Relaxed surfaces of VWO4 (Pbcn)

Miller indices refer to the conventional cell with roughly a = 4.6 Å, b = 12.0 Å, c = 4.9 Å. A slab's termination, or an adsorbate's site, needn't be the most stable one. Unless it was free, the lattice is the bulk crystal's, which may come from another functional.

A (001) slab (32 O, 8 V and 8 W atoms), relaxed in r2SCAN:
48
Lattice="4.5082 0 0 0 11.4876 0 0 0 23.8217" pbc="T T F"
O 0.195 2.585 7.096
O 2.062 8.327 7.095
O 1.009 5.196 7.478
O 1.245 10.939 7.475
V 0.029 0.902 8.183
V 2.225 6.646 8.185
W 0.113 3.904 8.318
W 2.142 9.648 8.315
O 3.232 5.009 8.875
O 3.53 10.753 8.873
O 3.342 2.273 9.161
O 3.421 8.017 9.161
O 1.144 3.575 9.807
O 1.113 9.319 9.805
O 1.092 0.778 9.873
O 1.164 6.522 9.875
W 2.281 2.011 10.687
V 2.262 5.026 10.704
W 4.483 7.758 10.687
V 4.5 10.767 10.702
O 3.349 0.724 11.483
O 3.414 6.469 11.483
O 3.311 3.481 11.599
O 3.45 9.227 11.601
O 1.059 2.261 12.221
O 1.197 8.006 12.223
O 1.095 5.019 12.339
O 1.159 10.763 12.339
V 0.008 0.721 13.12
W 0.025 3.73 13.135
V 2.246 6.462 13.118
W 2.227 9.477 13.135
O 3.345 4.965 13.947
O 3.416 10.71 13.949
O 3.396 2.169 14.016
O 3.364 7.913 14.015
O 1.087 3.47 14.661
O 1.166 9.215 14.661
O 0.978 0.734 14.949
O 1.276 6.479 14.946
W 2.366 1.839 15.506
W 4.395 7.583 15.504
V 2.283 4.841 15.637
V 4.479 10.585 15.639
O 3.263 0.549 16.347
O 3.499 6.291 16.344
O 2.446 3.161 16.726
O 4.314 8.903 16.726

A (001) slab with H added as an adsorbate (1 H, 64 O, 16 V and 16 W atoms, net moment 1 μB), relaxed in r2SCAN with the first 48 atoms held:
97
Lattice="9.0165 0 0 0 11.4876 0 0 0 23.8217" pbc="T T F"
O 0.195 2.585 5.846
O 4.703 2.585 5.846
O 2.062 8.327 5.845
O 6.57 8.327 5.845
O 1.009 5.196 6.228
O 5.517 5.196 6.228
O 1.245 10.939 6.225
O 5.754 10.939 6.225
V 0.029 0.902 6.933
V 4.538 0.902 6.933
V 2.225 6.646 6.935
V 6.733 6.646 6.935
W 0.113 3.904 7.068
W 4.622 3.904 7.068
W 2.142 9.648 7.065
W 6.65 9.648 7.065
O 3.232 5.009 7.625
O 7.741 5.009 7.625
O 3.53 10.753 7.623
O 8.039 10.753 7.623
O 3.342 2.273 7.911
O 7.85 2.273 7.911
O 3.421 8.017 7.911
O 7.929 8.017 7.911
O 1.092 0.778 8.623
O 5.601 0.778 8.623
O 1.144 3.575 8.557
O 5.653 3.575 8.557
O 1.164 6.522 8.625
O 5.672 6.522 8.625
O 1.113 9.319 8.555
O 5.621 9.319 8.555
W 2.281 2.011 9.437
W 6.789 2.011 9.437
W 4.483 7.758 9.437
W 8.991 7.758 9.437
V 2.262 5.026 9.454
V 6.77 5.026 9.454
V 4.5 10.767 9.452
V 9.009 10.767 9.452
O 3.349 0.724 10.233
O 7.858 0.724 10.233
O 3.414 6.469 10.233
O 7.922 6.469 10.233
O 3.311 3.481 10.349
O 7.82 3.481 10.349
O 3.45 9.227 10.351
O 7.958 9.227 10.351
O 1.058 2.264 10.972
O 5.56 2.261 10.968
O 1.197 8.008 10.976
O 5.706 8.005 10.968
O 1.088 5.017 11.085
O 5.608 5.021 11.088
O 1.155 10.77 11.09
O 5.673 10.759 11.082
V 0 0.732 11.875
V 4.529 0.705 11.853
W 0.023 3.728 11.895
W 4.527 3.761 11.883
V 2.23 6.447 11.874
V 6.766 6.48 11.879
W 2.218 9.485 11.884
W 6.743 9.47 11.887
O 3.396 2.151 12.733
O 3.357 4.966 12.669
O 7.849 4.963 12.704
O 3.418 10.709 12.693
O 7.923 10.718 12.698
O 7.901 2.18 12.777
O 3.347 7.912 12.754
O 7.885 7.929 12.783
O 1.109 3.483 13.413
O 5.581 3.46 13.397
O 1.177 9.233 13.415
O 5.667 9.211 13.406
O 5.482 0.728 13.691
O 0.977 0.754 13.696
O 1.24 6.472 13.666
O 5.763 6.48 13.666
W 2.385 1.842 14.226
W 4.384 7.591 14.237
W 6.865 1.837 14.259
W 8.884 7.572 14.289
V 6.754 4.848 14.382
V 4.478 10.579 14.388
V 8.989 10.592 14.385
V 2.169 4.898 14.53
O 3.259 0.554 15.08
O 7.769 0.552 15.098
O 3.495 6.302 15.071
O 7.909 6.335 15.092
O 2.579 3.208 15.398
O 6.917 3.159 15.473
O 4.305 8.907 15.468
O 8.818 8.919 15.479
H 1.21 5.317 15.804

A (001) slab with N added as an adsorbate (1 N, 64 O, 16 V and 16 W atoms, net moment 2.7 μB), relaxed in r2SCAN with the first 48 atoms held:
97
Lattice="9.0165 0 0 0 11.4876 0 0 0 23.8217" pbc="T T F"
O 0.195 2.585 5.846
O 4.703 2.585 5.846
O 2.062 8.327 5.845
O 6.57 8.327 5.845
O 1.009 5.196 6.228
O 5.517 5.196 6.228
O 1.245 10.939 6.225
O 5.754 10.939 6.225
V 0.029 0.902 6.933
V 4.538 0.902 6.933
V 2.225 6.646 6.935
V 6.733 6.646 6.935
W 0.113 3.904 7.068
W 4.622 3.904 7.068
W 2.142 9.648 7.065
W 6.65 9.648 7.065
O 3.232 5.009 7.625
O 7.741 5.009 7.625
O 3.53 10.753 7.623
O 8.039 10.753 7.623
O 3.342 2.273 7.911
O 7.85 2.273 7.911
O 3.421 8.017 7.911
O 7.929 8.017 7.911
O 1.092 0.778 8.623
O 5.601 0.778 8.623
O 1.144 3.575 8.557
O 5.653 3.575 8.557
O 1.164 6.522 8.625
O 5.672 6.522 8.625
O 1.113 9.319 8.555
O 5.621 9.319 8.555
W 2.281 2.011 9.437
W 6.789 2.011 9.437
W 4.483 7.758 9.437
W 8.991 7.758 9.437
V 2.262 5.026 9.454
V 6.77 5.026 9.454
V 4.5 10.767 9.452
V 9.009 10.767 9.452
O 3.349 0.724 10.233
O 7.858 0.724 10.233
O 3.414 6.469 10.233
O 7.922 6.469 10.233
O 3.311 3.481 10.349
O 7.82 3.481 10.349
O 3.45 9.227 10.351
O 7.958 9.227 10.351
O 5.56 2.246 10.959
O 1.06 2.269 10.984
O 1.197 8.006 10.98
O 5.703 8.004 10.965
O 1.087 5.014 11.085
O 5.628 5.023 11.071
O 1.149 10.775 11.091
O 5.671 10.754 11.082
V 4.533 0.698 11.842
V 9.014 0.747 11.888
W 0.027 3.732 11.918
W 4.523 3.784 11.878
V 2.224 6.432 11.872
V 6.764 6.488 11.882
W 2.209 9.491 11.88
W 6.744 9.462 11.891
O 3.397 5 12.58
O 3.402 2.165 12.703
O 7.839 4.972 12.704
O 3.324 7.913 12.745
O 3.41 10.704 12.688
O 7.918 10.719 12.7
O 7.895 2.19 12.784
O 7.889 7.939 12.795
O 5.579 3.46 13.386
O 1.181 9.231 13.42
O 5.64 9.195 13.402
O 1.098 3.539 13.456
O 5.727 6.473 13.647
O 5.48 0.727 13.68
O 0.981 0.789 13.691
O 1.219 6.433 13.654
W 2.399 1.901 14.209
W 4.369 7.604 14.221
W 6.853 1.847 14.258
W 8.875 7.573 14.305
V 6.728 4.86 14.372
V 4.462 10.59 14.384
V 9.001 10.619 14.373
V 1.992 5.037 14.866
O 3.261 0.593 15.048
O 7.765 0.568 15.096
O 3.466 6.302 15.067
O 7.836 6.375 15.076
O 2.693 3.266 15.338
O 6.896 3.173 15.466
O 4.269 8.913 15.457
O 8.801 8.941 15.467
N 1.106 5.312 16.098

A (001) slab (64 O, 16 V and 16 W atoms), relaxed in r2SCAN with the first 48 atoms held:
96
Lattice="9.0165 0 0 0 11.4876 0 0 0 23.8217" pbc="T T F"
O 0.195 2.585 5.846
O 4.703 2.585 5.846
O 2.062 8.327 5.845
O 6.57 8.327 5.845
O 1.009 5.196 6.228
O 5.517 5.196 6.228
O 1.245 10.939 6.225
O 5.754 10.939 6.225
V 0.029 0.902 6.933
V 4.538 0.902 6.933
V 2.225 6.646 6.935
V 6.733 6.646 6.935
W 0.113 3.904 7.068
W 4.622 3.904 7.068
W 2.142 9.648 7.065
W 6.65 9.648 7.065
O 3.232 5.009 7.625
O 7.741 5.009 7.625
O 3.53 10.753 7.623
O 8.039 10.753 7.623
O 3.342 2.273 7.911
O 7.85 2.273 7.911
O 3.421 8.017 7.911
O 7.929 8.017 7.911
O 1.092 0.778 8.623
O 5.601 0.778 8.623
O 1.144 3.575 8.557
O 5.653 3.575 8.557
O 1.164 6.522 8.625
O 5.672 6.522 8.625
O 1.113 9.319 8.555
O 5.621 9.319 8.555
W 2.281 2.011 9.437
W 6.789 2.011 9.437
W 4.483 7.758 9.437
W 8.991 7.758 9.437
V 2.262 5.026 9.454
V 6.77 5.026 9.454
V 4.5 10.767 9.452
V 9.009 10.767 9.452
O 3.349 0.724 10.233
O 7.858 0.724 10.233
O 3.414 6.469 10.233
O 7.922 6.469 10.233
O 3.311 3.481 10.349
O 7.82 3.481 10.349
O 3.45 9.227 10.351
O 7.958 9.227 10.351
O 1.059 2.261 10.97
O 5.566 2.262 10.971
O 1.197 8.006 10.972
O 5.705 8.007 10.972
O 1.094 5.019 11.089
O 5.603 5.02 11.089
O 1.159 10.764 11.089
O 5.668 10.764 11.089
V 0.008 0.722 11.87
V 4.517 0.72 11.87
W 0.025 3.73 11.885
W 4.534 3.732 11.884
V 2.245 6.463 11.867
V 6.755 6.465 11.87
W 2.228 9.478 11.885
W 6.736 9.477 11.885
O 3.344 4.965 12.697
O 7.853 4.967 12.697
O 3.416 10.71 12.699
O 7.925 10.711 12.698
O 3.397 2.17 12.766
O 7.903 2.17 12.766
O 3.364 7.912 12.764
O 7.874 7.915 12.766
O 1.087 3.471 13.41
O 5.595 3.473 13.41
O 1.167 9.216 13.411
O 5.674 9.216 13.411
O 0.977 0.737 13.698
O 5.484 0.737 13.699
O 1.277 6.48 13.695
O 5.785 6.481 13.698
W 2.367 1.84 14.256
W 6.875 1.84 14.257
W 4.394 7.584 14.254
W 8.904 7.584 14.255
V 2.282 4.842 14.387
V 6.791 4.842 14.387
V 4.479 10.586 14.389
V 8.987 10.586 14.388
O 3.262 0.548 15.096
O 7.77 0.548 15.097
O 3.498 6.292 15.094
O 8.01 6.291 15.095
O 2.447 3.161 15.476
O 6.955 3.162 15.476
O 4.313 8.904 15.475
O 8.823 8.904 15.476

A (001) slab with Cl added as an adsorbate (1 Cl, 64 O, 16 V and 16 W atoms, net moment 0.7 μB), relaxed in r2SCAN with the first 48 atoms held:
97
Lattice="9.0165 0 0 0 11.4876 0 0 0 23.8217" pbc="T T F"
O 0.195 2.585 5.846
O 4.703 2.585 5.846
O 2.062 8.327 5.845
O 6.57 8.327 5.845
O 1.009 5.196 6.228
O 5.517 5.196 6.228
O 1.245 10.939 6.225
O 5.754 10.939 6.225
V 0.029 0.902 6.933
V 4.538 0.902 6.933
V 2.225 6.646 6.935
V 6.733 6.646 6.935
W 0.113 3.904 7.068
W 4.622 3.904 7.068
W 2.142 9.648 7.065
W 6.65 9.648 7.065
O 3.232 5.009 7.625
O 7.741 5.009 7.625
O 3.53 10.753 7.623
O 8.039 10.753 7.623
O 3.342 2.273 7.911
O 7.85 2.273 7.911
O 3.421 8.017 7.911
O 7.929 8.017 7.911
O 1.092 0.778 8.623
O 5.601 0.778 8.623
O 1.144 3.575 8.557
O 5.653 3.575 8.557
O 1.164 6.522 8.625
O 5.672 6.522 8.625
O 1.113 9.319 8.555
O 5.621 9.319 8.555
W 2.281 2.011 9.437
W 6.789 2.011 9.437
W 4.483 7.758 9.437
W 8.991 7.758 9.437
V 2.262 5.026 9.454
V 6.77 5.026 9.454
V 4.5 10.767 9.452
V 9.009 10.767 9.452
O 3.349 0.724 10.233
O 7.858 0.724 10.233
O 3.414 6.469 10.233
O 7.922 6.469 10.233
O 3.311 3.481 10.349
O 7.82 3.481 10.349
O 3.45 9.227 10.351
O 7.958 9.227 10.351
O 1.06 2.261 10.99
O 5.557 2.258 10.965
O 1.199 8.008 10.979
O 5.709 7.998 10.96
O 1.094 5.008 11.085
O 5.595 5.023 11.085
O 1.152 10.773 11.09
O 5.679 10.753 11.073
V 4.541 0.689 11.834
V 0 0.738 11.894
W 0.032 3.721 11.914
W 4.513 3.766 11.885
V 2.227 6.436 11.872
V 6.771 6.472 11.863
W 2.209 9.489 11.886
W 6.751 9.462 11.878
O 3.41 2.13 12.701
O 3.326 4.931 12.708
O 7.842 4.956 12.699
O 3.331 7.912 12.738
O 3.427 10.699 12.683
O 7.915 10.715 12.702
O 7.91 2.188 12.796
O 7.892 7.932 12.761
O 5.575 3.45 13.385
O 5.669 9.178 13.395
O 1.176 9.26 13.416
O 1.126 3.542 13.455
O 5.738 6.454 13.604
O 5.484 0.714 13.676
O 0.97 0.761 13.707
O 1.22 6.502 13.676
W 2.448 1.792 14.222
W 4.387 7.581 14.206
W 6.853 1.838 14.263
W 8.857 7.582 14.293
V 6.726 4.848 14.366
V 4.501 10.545 14.372
V 8.98 10.614 14.385
V 2.135 4.909 14.581
O 3.505 6.261 15.009
O 3.274 0.481 15.081
O 7.755 0.554 15.106
O 7.815 6.384 15.054
O 2.744 3.13 15.34
O 6.886 3.162 15.47
O 4.313 8.872 15.457
O 8.787 8.946 15.465
Cl 1.064 5.253 16.518

A (111) slab (64 O, 16 V and 16 W atoms, net moment 2.3 μB), relaxed in r2SCAN:
96
Lattice="6.6337 0 0 3.0638 11.9542 0 0 0 27.2919" pbc="T T F"
O 8.655 10.115 7.46
O 1.722 1.217 7.637
O 3.754 5.207 7.669
O 6.483 8.591 7.878
O 5.696 0.877 8.128
V 8.45 8.376 8.231
V 7.114 2.233 8.346
O 3.828 8.26 8.432
O 1.691 3.808 8.53
O 5.793 3.789 8.632
W 3.723 3.768 8.751
W 5.219 9.473 8.8
O 6.572 11.072 8.822
O 8.251 6.495 8.891
W 8.504 11.244 8.88
O 3.939 10.932 9.04
V 2.192 0.55 9.317
W 7.061 5.132 9.297
V 3.682 6.436 9.358
O 3.553 2.002 9.474
O 5.642 6.307 9.7
O 8.462 9.352 9.969
O 0.846 1.778 10.17
O 3.646 4.649 10.412
O 5.582 9.122 10.563
O 5.353 0 10.7
O 7.414 4.499 10.973
O 3.477 7.457 11.097
O 5.677 11.848 11.283
V 4.022 1.392 11.361
V 5.443 7.309 11.489
O 5.383 2.89 11.698
O 7.438 7.28 11.713
W 8.77 8.637 11.741
W 0.669 2.576 11.902
O 2.612 2.773 12.034
O 3.573 10.071 12.006
W 5.466 10.33 12.326
W 3.98 4.196 12.352
O 5.309 5.552 12.393
O 7.368 9.975 12.359
V 8.801 11.438 12.546
V 7.284 5.506 12.715
O 0.454 0.99 12.833
O 2.62 5.387 12.929
O 5.379 8.454 13.184
O 4.397 0.843 13.3
O 7.251 3.633 13.624
O 2.446 8.321 13.667
O 5.3 11.111 13.992
O 4.319 3.5 14.108
O 7.078 6.567 14.363
O 9.243 10.964 14.459
V 2.413 6.448 14.577
V 0.897 0.516 14.746
O 2.329 1.979 14.933
O 4.389 6.402 14.899
W 5.718 7.759 14.94
W 4.231 1.624 14.966
O 6.125 1.883 15.286
O 7.086 9.181 15.257
W 9.029 9.378 15.39
W 0.927 3.317 15.551
O 2.259 4.674 15.579
O 4.315 9.064 15.594
V 4.254 4.645 15.803
V 5.676 10.563 15.931
O 4.021 0.106 16.009
O 6.221 4.497 16.195
O 2.283 7.456 16.319
O 1.28 0 16.592
O 4.115 2.832 16.729
O 6.052 7.305 16.88
O 8.852 10.176 17.122
O 1.235 2.602 17.323
O 4.056 5.647 17.592
O 6.144 9.953 17.818
V 6.015 5.518 17.934
W 2.637 6.822 17.994
V 7.506 11.404 17.975
O 5.759 1.022 18.252
W 1.193 0.71 18.412
O 1.446 5.459 18.401
O 3.126 0.882 18.47
W 4.478 2.481 18.492
W 5.975 8.186 18.54
O 3.904 8.166 18.66
O 8.007 8.147 18.762
O 5.869 3.694 18.86
V 2.583 9.721 18.946
V 1.247 3.579 19.061
O 4.001 11.077 19.164
O 3.215 3.363 19.414
O 5.944 6.747 19.623
O 7.975 10.737 19.655
O 1.042 1.839 19.832

A (001) slab (48 O, 12 V and 12 W atoms), relaxed in r2SCAN:
72
Lattice="4.5082 0 0 0 11.4876 0 0 0 28.6881" pbc="T T F"
O 0.204 2.578 7.1
O 2.05 8.323 7.099
O 1.004 5.194 7.478
O 1.249 10.938 7.478
V 0.029 0.898 8.188
V 2.224 6.642 8.187
W 0.11 3.901 8.318
W 2.143 9.645 8.318
O 3.228 5.007 8.873
O 3.533 10.751 8.874
O 3.34 2.271 9.154
O 3.422 8.014 9.153
O 1.142 3.576 9.807
O 1.112 9.32 9.807
O 1.098 0.783 9.873
O 1.156 6.526 9.873
W 2.281 2.019 10.689
V 2.257 5.032 10.707
W 4.481 7.762 10.688
V 4.505 10.776 10.707
O 3.355 0.734 11.479
O 3.407 6.477 11.479
O 3.319 3.502 11.577
O 3.443 9.246 11.577
O 1.06 2.256 12.216
O 1.193 8 12.215
O 1.118 5.006 12.338
O 1.136 10.75 12.338
V 0.004 0.74 13.129
W 0 3.713 13.129
V 2.25 6.484 13.128
W 2.253 9.457 13.129
O 3.378 4.998 13.917
O 3.384 10.742 13.917
O 3.44 2.239 14.02
O 3.322 7.982 14.02
O 1.186 3.505 14.668
O 1.068 9.249 14.668
O 1.124 0.746 14.771
O 1.13 6.49 14.771
W 2.255 2.031 15.56
V 2.258 5.003 15.56
W 0 7.774 15.559
V 4.504 10.747 15.559
O 3.372 0.737 16.35
O 3.39 6.481 16.35
O 3.315 3.487 16.473
O 3.448 9.231 16.472
O 1.065 2.242 17.112
O 1.189 7.985 17.111
O 1.101 5.01 17.209
O 1.153 10.754 17.209
V 0.003 0.711 17.981
W 0.027 3.725 18
V 2.252 6.455 17.981
W 2.227 9.469 18
O 3.353 4.961 18.815
O 3.41 10.705 18.815
O 3.397 2.168 18.881
O 3.366 7.911 18.881
O 1.086 3.473 19.535
O 1.168 9.217 19.534
O 0.975 0.737 19.814
O 1.28 6.481 19.815
W 2.365 1.843 20.371
W 4.398 7.587 20.37
V 2.284 4.846 20.501
V 4.479 10.589 20.5
O 3.26 0.549 21.21
O 3.504 6.294 21.21
O 2.458 3.165 21.589
O 4.304 8.909 21.589

A (041) slab (80 O, 20 V and 20 W atoms), relaxed in r2SCAN:
120
Lattice="4.5082 0 0 0 22.6026 0 0 0 26.3567" pbc="T T F"
O 2.621 9.258 7.131
O 4.139 20.559 7.132
O 3.224 0.876 7.424
O 3.623 6.442 7.375
O 3.538 12.177 7.423
O 3.141 17.743 7.375
O 3.295 3.599 7.55
O 3.467 14.9 7.55
W 4.303 5.021 8.232
V 2.381 7.779 8.151
V 2.363 10.678 8.19
W 2.459 16.322 8.232
V 4.381 19.081 8.151
V 4.4 21.979 8.191
W 2.386 2.082 8.467
W 4.376 13.383 8.467
O 1.079 0.775 8.935
O 1.071 3.47 8.878
O 1.175 12.076 8.934
O 1.183 14.771 8.879
O 1.278 6.251 9.01
O 0.976 17.553 9.01
O 1.073 9.206 9.07
O 1.18 20.508 9.07
O 3.346 10.552 9.841
O 3.417 21.854 9.841
O 3.399 2.091 9.94
O 3.494 5.002 9.936
O 3.291 7.778 9.921
O 3.363 13.392 9.94
O 3.269 16.303 9.936
O 3.472 19.079 9.922
W 4.503 9.205 10.555
W 2.259 20.506 10.555
V 0.068 0.64 10.738
V 0.109 3.526 10.728
V 2.186 11.94 10.737
V 2.145 14.827 10.728
W 2.22 6.31 10.803
W 0.034 17.611 10.803
O 1.016 7.707 11.406
O 1.238 19.008 11.406
O 1.167 4.934 11.53
O 1.133 10.433 11.548
O 1.087 16.235 11.53
O 1.121 21.735 11.548
O 1.185 2.072 11.581
O 1.07 13.373 11.581
O 3.373 6.311 12.31
O 3.398 9.22 12.296
O 3.389 17.612 12.31
O 3.364 20.523 12.295
O 3.433 3.429 12.378
O 3.329 14.73 12.378
O 3.487 0.673 12.471
O 3.275 11.974 12.47
W 2.294 2.11 13.105
W 4.468 13.411 13.105
V 0.02 4.874 13.192
V 4.488 7.699 13.165
V 2.234 16.175 13.192
V 2.274 19 13.164
W 2.214 10.463 13.251
W 0.04 21.765 13.251
O 1.233 0.599 13.887
O 1.021 11.9 13.886
O 1.135 6.262 14.047
O 1.075 9.144 13.979
O 1.119 17.564 14.047
O 1.179 20.446 13.979
O 1.11 3.353 14.061
O 1.144 14.653 14.061
O 3.375 2.14 14.809
O 3.341 7.639 14.827
O 3.324 10.501 14.776
O 3.387 13.441 14.809
O 3.421 18.94 14.827
O 3.439 21.803 14.776
O 3.492 4.866 14.951
O 3.27 16.168 14.951
V 2.322 0.633 15.62
W 2.288 6.263 15.554
V 4.399 9.047 15.629
V 4.44 11.934 15.619
W 4.474 17.565 15.554
V 2.363 20.349 15.629
W 0.005 3.368 15.802
W 2.249 14.669 15.802
O 1.217 4.795 16.436
O 1.015 7.571 16.421
O 1.109 10.482 16.417
O 1.037 16.096 16.435
O 1.24 18.872 16.421
O 1.145 21.784 16.417
O 1.162 2.021 16.515
O 1.092 13.322 16.515
O 3.435 3.367 17.286
O 3.23 6.322 17.347
O 3.328 14.668 17.286
O 3.532 17.623 17.346
O 3.333 0.497 17.423
O 3.43 11.798 17.422
O 3.437 9.103 17.478
O 3.325 20.405 17.477
W 2.122 10.491 17.89
W 0.132 21.792 17.89
W 0.205 7.553 18.125
W 2.049 18.854 18.125
V 2.145 1.895 18.167
V 2.128 4.794 18.206
V 0.108 13.196 18.166
V 0.127 16.095 18.206
O 1.213 8.974 18.806
O 1.041 20.276 18.806
O 0.971 0.396 18.933
O 1.284 11.697 18.933
O 0.885 6.131 18.982
O 1.367 17.433 18.982
O 1.887 3.315 19.225
O 0.369 14.616 19.225

A (010) slab (16 O, 4 V and 4 W atoms), relaxed in r2SCAN:
24
Lattice="4.5082 0 0 0 4.8664 0 0 0 24.7636" pbc="T T F"
O 0.99 2.706 7.374
O 3.519 4.593 7.374
V 2.254 1.217 7.489
W 0 3.65 8.557
O 1.228 0.26 8.864
O 3.28 2.173 8.864
O 1.033 2.744 10.151
O 3.475 4.556 10.151
W 2.254 1.217 10.352
O 1.134 0.424 11.644
O 3.375 2.009 11.644
V 0 3.65 11.66
V 0 1.217 13.104
O 1.134 2.857 13.12
O 3.375 4.442 13.12
W 2.254 3.65 14.412
O 1.033 0.311 14.613
O 3.475 2.122 14.613
O 1.228 2.693 15.9
O 3.28 4.606 15.9
W 0 1.217 16.207
V 2.254 3.65 17.275
O 0.99 0.273 17.389
O 3.519 2.16 17.389

A (111) slab (64 O, 16 V and 16 W atoms, net moment 0.2 μB), relaxed in r2SCAN:
96
Lattice="6.6337 0 0 3.0638 11.9542 0 0 0 28.0615" pbc="T T F"
O 3.678 2.736 7.183
O 8.7 10.064 7.859
O 3.729 5.33 8.229
O 6.509 8.571 8.277
O 5.801 0.82 8.48
W 3.608 3.568 8.664
V 8.479 8.314 8.651
O 1.659 3.761 8.796
V 6.913 2.321 8.909
O 3.856 8.241 8.879
O 5.659 3.821 8.963
W 5.242 9.437 9.192
O 6.59 11.082 9.165
O 8.22 6.464 9.337
O 4.046 10.975 9.336
W 8.525 11.202 9.256
W 7.004 5.096 9.663
V 3.688 6.389 9.841
V 2.273 0.46 9.906
O 3.56 2.009 9.889
O 5.625 6.306 10.141
O 8.495 9.368 10.349
O 0.854 1.755 10.579
O 3.59 4.631 10.792
O 5.603 9.129 10.953
O 8.43 11.946 11.066
O 7.387 4.457 11.342
O 3.475 7.455 11.529
V 4.009 1.409 11.714
O 5.681 11.862 11.726
V 5.44 7.327 11.899
O 5.359 2.885 12.061
O 7.44 7.293 12.11
W 8.772 8.643 12.14
W 7.297 2.595 12.315
O 2.607 2.748 12.432
O 3.577 10.071 12.395
W 3.944 4.236 12.581
O 7.396 9.993 12.746
O 5.308 5.529 12.781
W 5.476 10.264 12.785
V 8.822 11.453 12.926
V 7.269 5.512 13.092
O 0.457 0.995 13.223
O 2.621 5.388 13.296
O 4.416 0.852 13.649
O 5.413 8.462 13.618
O 7.237 3.645 14.015
O 2.461 8.309 14.046
O 4.285 3.492 14.444
O 5.281 11.102 14.412
O 7.076 6.566 14.766
O 9.241 10.959 14.838
V 2.428 6.442 14.97
V 0.876 0.501 15.135
W 4.221 1.691 15.277
O 2.302 1.961 15.315
O 4.39 6.425 15.28
W 5.753 7.718 15.48
O 7.09 9.207 15.63
O 6.12 1.883 15.667
W 2.4 9.359 15.747
W 0.925 3.311 15.922
O 2.257 4.662 15.952
O 4.338 9.07 16.001
V 4.257 4.627 16.162
O 4.016 0.092 16.336
V 5.689 10.545 16.347
O 6.223 4.499 16.533
O 2.31 7.497 16.72
O 1.268 0.008 16.995
O 4.095 2.825 17.109
O 6.107 7.323 17.269
O 8.843 10.199 17.482
O 1.203 2.587 17.712
O 4.072 5.648 17.92
V 6.01 5.566 18.22
O 6.137 9.945 18.173
V 7.424 11.494 18.156
W 2.694 6.858 18.398
O 5.652 0.98 18.726
O 1.477 5.491 18.725
W 1.172 0.753 18.805
O 3.108 0.872 18.897
W 4.455 2.518 18.869
O 4.038 8.133 19.099
O 5.842 3.713 19.183
V 2.785 9.634 19.153
O 8.038 8.194 19.266
V 1.219 3.64 19.411
W 6.089 8.387 19.397
O 3.897 11.134 19.582
O 3.188 3.383 19.785
O 5.969 6.624 19.833
O 0.998 1.89 20.202
O 6.019 9.219 20.878

A (051) slab (80 O, 20 V and 20 W atoms, net moment 2.9 μB), relaxed in r2SCAN:
120
Lattice="4.5082 0 0 0 26.9075 0 0 0 26.2231" pbc="T T F"
O 3.354 1.913 7.238
O 2.937 26.033 7.845
O 3.891 20.414 7.927
O 2.953 23.356 7.873
W 3.901 0.61 8.411
V 2.2 2.871 8.395
O 3.164 17.561 8.418
O 1.071 4.429 8.636
V 4.038 21.967 8.679
O 3.571 12.025 8.845
O 3.506 14.731 8.781
O 2.836 9.12 8.853
W 2.129 24.581 8.952
O 0.911 1.651 9.061
V 4.443 19.017 9.076
O 0.764 25.899 9.188
W 2.508 16.201 9.35
O 3.604 6.273 9.407
O 0.884 23.234 9.459
V 2.472 10.596 9.709
O 3.317 3.501 9.816
W 4.414 13.291 9.829
O 1.213 20.281 9.869
V 2.391 7.698 9.973
W 0.071 4.932 10.069
O 1.217 14.692 10.121
O 0.996 17.454 10.078
O 3.306 0.421 10.22
O 1.201 12.006 10.368
O 3.221 24.634 10.374
O 3.327 21.867 10.493
W 2.186 2.006 10.673
O 1.113 9.158 10.728
O 1.316 6.182 10.926
O 3.485 19.112 10.859
O 3.281 16.314 11.07
V 4.506 26.088 11.094
O 1.045 3.464 11.247
O 3.38 13.403 11.281
W 2.217 20.577 11.33
V 4.473 23.284 11.319
O 3.399 10.558 11.416
O 1.077 0.685 11.62
O 3.335 7.819 11.741
W 0.068 17.709 11.786
O 3.549 5.056 11.917
V 2.148 14.894 11.965
O 1.119 24.735 12.034
O 3.383 2.178 12.238
W 0.063 9.278 12.228
V 2.194 12.003 12.171
O 1.062 21.863 12.222
O 1.236 19.147 12.343
W 2.314 6.334 12.65
O 1.114 16.385 12.637
O 3.347 26.184 12.72
V 0.009 3.548 12.947
O 1.081 13.475 12.918
O 1.083 7.847 13.142
O 1.17 10.573 13.137
O 3.338 20.736 13.086
O 3.426 23.461 13.081
V 4.499 0.852 13.276
O 3.427 17.833 13.305
O 1.162 5.125 13.503
O 3.394 14.924 13.586
W 2.194 24.974 13.573
O 3.273 12.161 13.88
O 1.125 2.223 13.985
O 3.446 9.445 14.001
W 4.446 22.03 13.995
V 2.314 19.305 14.052
O 3.389 6.573 14.189
V 2.36 16.414 14.258
O 0.959 26.252 14.306
W 4.44 13.599 14.437
O 1.173 23.489 14.482
O 3.432 3.716 14.603
O 1.109 20.751 14.807
V 0.036 8.024 14.904
W 2.291 10.731 14.893
O 1.128 17.906 14.942
O 3.463 0.937 14.976
V 0.002 5.22 15.129
O 1.228 14.994 15.153
O 3.192 25.126 15.297
O 1.023 12.196 15.364
W 2.323 2.394 15.55
O 3.396 22.15 15.495
O 1.182 9.441 15.73
O 1.287 6.674 15.849
O 3.307 19.302 15.855
O 1.202 3.98 16.003
O 3.512 13.854 16.145
O 3.291 16.616 16.102
V 2.117 23.61 16.25
W 4.437 26.376 16.154
O 1.191 0.9 16.407
O 3.295 11.027 16.354
W 0.094 18.017 16.394
V 2.036 20.712 16.514
O 3.624 8.074 16.764
O 0.904 25.035 16.816
W 2 15.107 16.873
O 3.744 5.409 17.036
V 0.065 12.291 17.147
O 3.597 2.75 17.162
W 2.38 6.727 17.272
O 1.002 16.577 17.442
O 0.938 19.284 17.378
O 1.672 22.188 17.37
V 0.471 9.341 17.544
O 3.438 26.879 17.588
V 2.308 1.529 17.828
W 0.608 3.791 17.812
O 1.344 13.748 17.805
O 1.556 7.952 18.35
O 0.617 10.894 18.297
O 1.571 5.275 18.378
O 1.155 2.488 18.985
